Relaxed structures: C2/m CuAl(11-2) on Im-3m W(110)

1 cell of CuAl(11-2) on 8 of W(110), with [1-10] along [001]; the film is strained by +4.7% and +0.2% in the plane and −1.5% along its normal. The learned potential PET-MAD placed the film on the substrate, for up to three pairs of terminations. DFT then relaxed up to 6 Å on each side of the interface, with the rest of the substrate held and the rest of the film rigid, and the same atoms of each slab alone.

The interface (25 Al, 25 Cu and 48 W atoms), relaxed in r2SCAN+rVV10:
98
Lattice="3.6475 5.1584 0 -7.295 5.1584 0 0 0 38.4" pbc="T T F"
W -1.823 1.292 7.308
W 0.913 1.292 7.308
W -5.47 3.871 7.308
W -2.735 3.872 7.308
W 0.001 3.871 7.308
W 2.737 3.871 7.308
W -3.647 6.451 7.308
W -0.911 6.451 7.308
W 0.001 0.001 9.459
W -3.646 2.58 9.459
W -0.911 2.58 9.459
W 1.825 2.581 9.459
W -4.558 5.16 9.459
W -1.823 5.16 9.459
W 0.913 5.16 9.459
W -2.734 7.739 9.459
W -1.824 1.29 11.687
W 0.912 1.29 11.687
W -5.471 3.869 11.687
W -2.736 3.869 11.687
W 0 3.869 11.687
W 2.736 3.869 11.687
W -3.647 6.448 11.687
W -0.912 6.448 11.687
W -3.645 2.578 13.925
W -0.915 2.578 13.932
W 1.818 2.58 13.93
W -4.562 5.157 13.922
W -1.823 5.158 13.925
W 0.912 5.157 13.934
W 3.64 5.161 13.929
W -2.739 7.74 13.918
W -3.646 6.459 16.138
W -1.834 9.025 16.128
W -1.824 1.292 16.174
W 0.894 1.298 16.168
W -2.717 3.869 16.158
W -0.01 3.851 16.183
W 2.725 3.864 16.165
W -0.917 6.447 16.15
W -3.648 2.58 18.295
W 0.874 5.129 18.33
W 3.609 5.111 18.34
W -4.532 5.2 18.251
W -1.826 5.191 18.429
W -2.745 7.747 18.37
W -0.894 2.582 18.515
W -5.469 7.717 18.46
Cu -5.29 4.264 20.375
Al -2.79 3.711 20.479
Cu 1.326 6.351 20.467
Al -1.218 7.085 20.509
Al 0.484 1.1 20.628
Al -3.808 6.318 20.588
Cu -3.948 8.794 20.633
Al 0.886 3.772 20.728
Cu -1.033 5.031 21.463
Cu -1.054 2.59 21.976
Cu 2.483 5.211 22.439
Al -5.991 4.25 22.683
Al 0.415 6.715 22.825
Cu -2.283 6.825 22.854
Al -4.689 7.955 22.906
Cu 0.354 4.04 23.329
Al -2.329 4.234 23.396
Al 0.309 1.44 23.785
Cu -4.392 5.751 23.838
Cu -4.404 3.214 24.361
Al 1.88 5.008 24.944
Cu -0.77 5.885 24.872
Al -2.853 7.401 25.323
Cu -5.451 7.574 25.435
Al -0.552 3.583 25.594
Cu -2.951 4.748 25.75
Al -5.547 4.918 25.863
Al -2.971 2.171 26.238
Cu -0.359 1.289 26.28
Cu -4.014 9.084 26.803
Cu -4.027 6.551 27.338
Al -1.377 5.673 27.407
Al 1.185 2.922 27.814
Cu -1.425 3.101 27.903
Al -3.724 4.3 28.131
Cu -6.201 5.42 28.189
Al 2.137 5.584 28.322
Al -2.491 8.008 28.581
Cu 0.055 7.109 28.695
Cu -0.076 4.621 29.364
Cu 0.012 2.085 29.825
Al -4.732 6.408 29.86
Al -2.131 3.333 30.402
Cu -4.724 3.877 30.352
Cu 1.576 6.058 30.645
Al 1.743 3.62 30.72
Al -6.964 5.023 30.659
Al -0.918 6.54 30.921
Cu -3.148 7.821 31.007
Cu -2.989 5.396 31.19

The strained slab of C2/m CuAl(11-2) alone (25 Al and 25 Cu atoms), relaxed in r2SCAN+rVV10:
50
Lattice="3.6475 5.1584 0 -7.295 5.1584 0 0 0 24" pbc="T T F"
Cu -5.256 4.404 6.467
Al -1.541 7.188 6.675
Al 0.24 0.856 6.841
Al -2.965 3.569 6.779
Cu 0.918 6.154 6.843
Al 0.99 3.59 7.136
Cu -3.753 8.562 7.094
Al -3.935 6.09 7.478
Cu -1.14 5.023 7.627
Cu -1.126 2.529 8.073
Cu 2.394 5.201 8.706
Al -5.863 4.252 8.873
Al 0.331 6.723 9.129
Cu -2.252 6.858 9.226
Al -4.65 8.044 9.375
Cu 0.262 4.035 9.586
Al -2.34 4.236 9.656
Al 0.249 1.455 10.026
Cu -4.423 5.758 10.112
Cu -4.412 3.22 10.683
Al 1.81 5.016 11.24
Cu -0.806 5.869 11.18
Al -2.884 7.391 11.617
Cu -5.482 7.563 11.729
Al -0.583 3.573 11.889
Cu -2.982 4.737 12.044
Al -5.578 4.907 12.157
Al -3.002 2.16 12.532
Cu -0.39 1.279 12.574
Cu -4.045 9.073 13.097
Cu -4.057 6.54 13.632
Al -1.407 5.662 13.701
Al 1.154 2.911 14.108
Cu -1.455 3.09 14.197
Al -3.754 4.29 14.425
Cu -6.231 5.409 14.483
Al 2.106 5.573 14.617
Al -2.521 7.998 14.875
Cu 0.024 7.099 14.989
Cu -0.107 4.61 15.658
Cu -0.018 2.074 16.12
Al -4.763 6.397 16.154
Cu -4.755 3.866 16.646
Al -2.161 3.323 16.696
Cu 1.545 6.048 16.939
Al 1.712 3.61 17.014
Al -6.995 5.012 16.953
Al -0.949 6.529 17.215
Cu -3.179 7.81 17.301
Cu -3.02 5.385 17.484

The interface (25 Al, 25 Cu and 48 W atoms), relaxed in r2SCAN+rVV10:
98
Lattice="3.6475 5.1584 0 -7.295 5.1584 0 0 0 38.4" pbc="T T F"
W -1.823 1.292 7.291
W 0.913 1.292 7.291
W -5.47 3.871 7.291
W -2.735 3.872 7.291
W 0.001 3.871 7.291
W 2.737 3.871 7.291
W -3.647 6.451 7.291
W -0.911 6.451 7.291
W 0.001 0.001 9.443
W -3.646 2.58 9.443
W -0.911 2.58 9.443
W 1.825 2.581 9.443
W -4.558 5.16 9.443
W -1.823 5.16 9.443
W 0.913 5.16 9.443
W -2.734 7.739 9.443
W -1.824 1.29 11.671
W 0.912 1.29 11.671
W -5.471 3.869 11.671
W -2.736 3.869 11.671
W 0 3.869 11.671
W 2.736 3.869 11.671
W -3.647 6.448 11.671
W -0.912 6.448 11.671
W -0.909 2.581 13.904
W -7.29 5.156 13.906
W -4.558 5.158 13.918
W -1.829 5.159 13.918
W 0.909 5.164 13.905
W -5.464 7.734 13.911
W -2.731 7.733 13.915
W -0.003 7.739 13.911
W -1.824 1.292 16.099
W 0.007 3.875 16.13
W -6.367 6.457 16.133
W -4.545 9.014 16.131
W -2.733 3.88 16.152
W -3.64 6.448 16.179
W -0.932 6.446 16.167
W -1.831 9.008 16.153
W -3.623 2.562 18.329
W -0.862 2.573 18.281
W -4.63 5.102 18.317
W 0.93 5.208 18.284
W 3.602 5.172 18.291
W -5.417 7.782 18.377
W -1.841 5.12 18.451
W -2.707 7.745 18.517
Cu 0.578 1.661 20.365
Cu 0.149 4.077 20.395
Al -1.996 3.015 20.53
Al -3.986 6.209 20.48
Al -0.668 6.37 20.627
Cu -4.274 3.688 20.68
Cu 2.096 5.643 20.72
Al -2.863 9.65 20.68
Al 2.075 3.13 21.541
Cu -2.568 7.593 21.791
Cu -2.511 4.979 22.077
Al -0.248 1.607 22.711
Cu -2.815 2.481 22.702
Al 0.921 5.213 22.95
Al -4.765 4.078 23.094
Cu -3.799 9.381 23.184
Cu -1.221 6.454 23.544
Al -3.869 6.661 23.614
Cu 1.3 3.072 24.045
Al -1.308 3.87 24.024
Cu -5.982 5.707 24.562
Cu -2.34 8.341 25.128
Al 0.277 7.455 25.172
Al 2.852 4.708 25.547
Cu 0.253 4.88 25.66
Al -2.143 6.048 25.819
Cu -4.542 7.213 25.974
Al 0.157 2.224 26.087
Cu -1.932 3.753 26.496
Al -4.562 4.635 26.462
Cu 1.684 6.399 27.019
Cu 1.674 3.85 27.558
Al -2.974 8.132 27.659
Al -0.393 5.381 28.042
Cu -3 5.563 28.093
Al -5.355 6.733 28.302
Cu -0.474 2.759 28.443
Al -3.073 2.894 28.553
Al 3.175 5.362 28.753
Cu -5.151 4.415 28.957
Cu -1.623 7.075 29.603
Cu -1.609 4.578 30.042
Al 1.208 3.522 30.151
Al -3.72 5.997 30.526
Cu -6.274 6.199 30.571
Cu -3.68 3.445 30.839
Al -3.024 8.752 30.762
Al -1.195 2.39 30.914
Al 0.221 6.043 30.884
Cu 2.503 5.194 31.195

The strained slab of C2/m CuAl(11-2) alone (25 Al and 25 Cu atoms), relaxed in r2SCAN+rVV10:
50
Lattice="3.6475 5.1584 0 -7.295 5.1584 0 0 0 24" pbc="T T F"
Al -1.955 2.782 6.54
Cu 0.374 1.696 6.639
Al -4.442 5.883 6.813
Al -3.034 9.628 6.811
Cu -4.321 3.466 6.912
Cu 1.98 5.529 7.214
Al -0.514 6.216 7.222
Al 2.112 3.075 7.665
Cu -2.714 7.419 7.735
Cu -0.173 3.869 7.812
Cu -2.552 4.874 8.12
Al -0.244 1.531 9.025
Cu -2.771 2.491 8.95
Al -4.822 3.976 9.261
Cu -3.772 9.298 9.408
Al 1.074 5.313 9.517
Cu -1.317 6.495 9.711
Al -3.872 6.631 9.782
Cu 1.321 3.017 10.237
Al -1.313 3.92 10.221
Cu -5.956 5.659 10.797
Cu -2.325 8.306 11.345
Al 0.292 7.42 11.388
Al 2.867 4.673 11.764
Cu 0.268 4.845 11.876
Al -2.127 6.013 12.035
Cu -4.527 7.178 12.191
Al 0.172 2.189 12.304
Cu -1.917 3.718 12.712
Al -4.547 4.6 12.679
Cu 1.699 6.364 13.236
Cu 1.689 3.815 13.775
Al -2.959 8.097 13.876
Al -0.378 5.346 14.258
Cu -2.985 5.528 14.31
Al -5.34 6.698 14.519
Cu -0.459 2.724 14.66
Al -3.058 2.859 14.77
Al 3.19 5.327 14.97
Cu -5.136 4.38 15.174
Cu -1.608 7.04 15.82
Cu -1.594 4.543 16.259
Al 1.223 3.487 16.367
Al -3.705 5.962 16.742
Cu -6.258 6.164 16.787
Al -3.008 8.717 16.979
Al -1.18 2.356 17.131
Cu -3.665 3.41 17.056
Al 0.236 6.008 17.101
Cu 2.518 5.159 17.412

The interface (25 Al, 25 Cu and 48 W atoms), relaxed in r2SCAN+rVV10:
98
Lattice="3.6475 5.1584 0 -7.295 5.1584 0 0 0 38.4" pbc="T T F"
W -1.823 1.292 7.231
W 0.913 1.292 7.231
W -5.47 3.871 7.231
W -2.735 3.872 7.231
W 0.001 3.871 7.231
W 2.737 3.871 7.231
W -3.647 6.451 7.231
W -0.911 6.451 7.231
W 0.001 0.001 9.382
W -3.646 2.58 9.382
W -0.911 2.58 9.382
W 1.825 2.581 9.382
W -4.558 5.16 9.382
W -1.823 5.16 9.382
W 0.913 5.16 9.382
W -2.734 7.739 9.382
W -1.824 1.29 11.61
W 0.912 1.29 11.61
W -5.471 3.869 11.61
W -2.736 3.869 11.61
W 0 3.869 11.61
W 2.736 3.869 11.61
W -3.647 6.448 11.61
W -0.912 6.448 11.61
W -3.646 2.58 13.845
W -1.824 5.159 13.841
W -2.741 7.74 13.848
W 0 0.003 13.856
W -0.906 2.578 13.855
W -4.565 5.161 13.857
W 0.917 5.157 13.854
W -5.467 7.737 13.852
W -0.915 6.452 16.045
W -1.813 1.298 16.094
W 0.904 1.294 16.118
W -2.733 3.856 16.068
W 0.01 3.852 16.074
W -3.659 6.454 16.077
W -4.551 9.028 16.104
W -1.831 9.027 16.082
W -1.829 5.146 18.173
W 0.897 5.173 18.224
W 0.003 0.004 18.346
W -4.553 5.174 18.278
W -2.725 7.698 18.32
W -0.032 7.724 18.285
W -5.45 7.762 18.331
W -0.867 2.615 18.419
Cu 1.266 6.609 20.243
Cu -2.601 3.986 20.278
Al -5.003 3.659 20.431
Al 0.872 1.522 20.527
Al -1.109 6.081 20.546
Cu 0.766 4.104 20.558
Cu -3.816 6.126 20.645
Al -4.098 8.601 20.568
Cu -0.982 2.819 21.531
Al 2.292 5.479 22.013
Cu -6.175 4.887 22.077
Cu -2.414 7.486 22.3
Cu -2.351 4.985 22.704
Al 0.154 4.13 23.129
Al -4.507 6.434 23.18
Cu 0.208 1.563 23.445
Al -2.363 2.631 23.445
Cu -4.584 3.823 23.7
Al -3.599 9.034 23.931
Al -1.037 6.408 24.209
Cu 1.671 5.559 24.393
Cu 1.644 2.967 24.88
Al -3.044 4.755 25.421
Cu -5.661 5.64 25.378
Al -0.47 2.008 25.796
Cu -3.068 2.18 25.909
Al -1.816 8.506 26.068
Cu 3.079 4.512 26.224
Al 0.483 4.683 26.336
Cu -1.604 6.204 26.745
Al -4.21 7.063 26.685
Cu -1.628 3.69 27.226
Cu 2.036 6.285 27.832
Al -6.295 5.465 27.878
Al -3.696 2.654 28.294
Cu -2.664 8.007 28.326
Al 2.203 3.964 28.511
Cu -0.152 5.197 28.692
Al -2.718 5.316 28.819
Cu -4.741 6.835 29.25
Al -0.796 2.846 29.415
Cu -4.971 4.388 29.814
Cu -1.286 7.051 30.301
Al 1.45 5.959 30.458
Al -6.655 6.055 30.638
Cu 1.21 3.445 30.701
Al -3.446 8.454 30.756
Al -3.072 3.349 31.035
Cu -3.28 5.864 31.13
Al -0.901 4.832 31.248

The strained slab of C2/m CuAl(11-2) alone (25 Al and 25 Cu atoms), relaxed in r2SCAN+rVV10:
50
Lattice="3.6475 5.1584 0 -7.295 5.1584 0 0 0 25.6" pbc="T T F"
Cu -2.659 4.143 6.966
Cu 0.78 6.79 7.559
Cu 0.748 4.312 7.942
Al -1.347 5.816 8.06
Al -4.11 8.451 8.188
Al 0.94 1.895 8.27
Cu -3.946 5.939 8.252
Cu -1.263 3.071 8.639
Al -4.107 3.4 8.657
Al 2.333 5.684 9.097
Cu -6.096 4.843 9.171
Cu -2.429 7.432 9.713
Cu -2.451 4.942 10.227
Al 0.136 4.093 10.359
Al -4.559 6.446 10.624
Cu 0.165 1.5 10.801
Al -2.281 2.625 10.868
Cu -4.64 3.802 11.101
Al -3.61 9.149 11.19
Cu 1.618 5.518 11.648
Al -1.014 6.359 11.593
Cu 1.616 2.986 12.199
Cu -5.686 5.633 12.727
Al -3.069 4.747 12.77
Al -0.494 2 13.145
Cu 0.555 7.331 13.258
Al -1.841 8.499 13.417
Cu 3.055 4.505 13.572
Al 0.459 4.675 13.685
Al -4.234 7.055 14.034
Cu -1.628 6.196 14.095
Cu -1.652 3.683 14.575
Al -6.319 5.457 15.227
Cu 2.011 6.277 15.181
Al -3.721 2.646 15.643
Cu -2.688 7.999 15.675
Al 2.179 3.956 15.86
Cu -0.176 5.189 16.041
Al -2.742 5.308 16.168
Cu -4.766 6.827 16.599
Al -0.82 2.838 16.764
Cu -4.995 4.38 17.163
Cu -1.311 7.043 17.65
Al 1.426 5.951 17.807
Al 0.616 0.888 17.987
Cu 1.186 3.437 18.05
Al -3.47 8.446 18.104
Al -3.097 3.341 18.384
Cu -3.304 5.856 18.479
Al -0.925 4.825 18.597
